Relaxed surfaces of PtSn (P63/mmc)

Miller indices refer to the conventional cell with roughly a = 4.1 Å, c = 5.5 Å. A slab's termination, or an adsorbate's site, needn't be the most stable one. Unless it was free, the lattice is the bulk crystal's, which may come from another functional.

A (11-20) slab (14 Pt and 14 Sn atoms), relaxed in PBEsol:
28
Lattice="5.4393 0 0 0 7.143 0 0 0 26.652" pbc="T T F"
Sn 4.079 2.303 7.127
Sn 1.36 4.84 7.127
Pt 0 0 7.3
Pt 2.72 0 7.3
Sn 1.36 1.206 9.22
Pt 0 3.571 9.168
Pt 2.72 3.571 9.168
Sn 4.079 5.937 9.22
Pt 0 0 11.275
Pt 2.72 0 11.275
Sn 4.079 2.39 11.25
Sn 1.36 4.753 11.25
Sn 1.36 1.196 13.326
Pt 0 3.571 13.326
Pt 2.72 3.571 13.326
Sn 4.079 5.947 13.326
Pt 0 0 15.377
Pt 2.72 0 15.377
Sn 4.079 2.39 15.402
Sn 1.36 4.753 15.402
Sn 1.36 1.206 17.432
Sn 4.079 5.937 17.432
Pt 0 3.571 17.484
Pt 2.72 3.571 17.484
Pt 0 0 19.352
Pt 2.72 0 19.352
Sn 4.079 2.303 19.525
Sn 1.36 4.84 19.525
